Relaxed surfaces of Mn2Pd5Au5 (C2/m)

Miller indices refer to the conventional cell with roughly a = 12.0 Å, b = 4.0 Å, c = 9.0 Å, beta = 116.0°. A slab's termination, or an adsorbate's site, needn't be the most stable one. Unless it was free, the lattice is the bulk crystal's, which may come from another functional.

A (31-3) slab with O added as an adsorbate (Au20Mn8OPd20, net moment 37.2 μB), relaxed in r2SCAN with the first 24 atoms held:
49
Lattice="8.4499 0 0 2.8206 9.8257 0 0 0 21.2548" pbc="T T F"
Au 8.404 1.688 5.849
Au 8.39 6.612 5.829
Au 4.178 4.114 5.884
Au 2.766 6.603 5.89
Au 6.972 9.061 5.881
Pd 2.769 1.709 6.01
Pd 5.629 1.68 5.954
Mn 1.38 4.114 5.972
Pd 7.049 4.113 5.956
Pd 5.611 6.615 5.977
Pd 4.14 9.076 5.971
Mn 9.862 9.078 5.986
Mn 6.99 2.49 8.148
Au 5.575 0.058 8.215
Pd 8.39 0.078 8.221
Au 1.359 2.48 8.25
Pd 2.778 4.963 8.221
Au 5.586 4.966 8.229
Au 8.411 4.97 8.224
Mn 7.009 7.438 8.203
Pd 9.77 7.463 8.165
Pd 2.792 0.037 8.279
Pd 4.228 2.483 8.258
Au 4.172 7.446 8.253
Mn 4.188 0.881 10.541
Au 7.024 0.87 10.491
Au 2.774 3.341 10.54
Pd 8.419 3.347 10.531
Au 5.61 3.354 10.534
Pd 6.992 5.838 10.494
Au 9.836 5.821 10.523
Pd 2.806 8.237 10.518
Au 5.628 8.248 10.526
Pd 8.412 8.272 10.493
Pd 1.438 0.845 10.574
Mn 4.213 5.813 10.595
Pd 5.562 1.665 12.759
Au 8.451 1.664 12.833
Pd 4.135 4.186 12.792
Pd 5.566 6.643 12.786
Pd 8.431 6.695 12.783
Mn 4.178 9.052 12.761
Pd 9.887 9.08 12.779
Au 2.81 1.68 12.934
Mn 1.434 4.139 12.89
Au 6.907 4.104 12.888
Au 2.825 6.645 12.871
Au 7.042 9.082 12.858
O 8.607 4.963 13.922
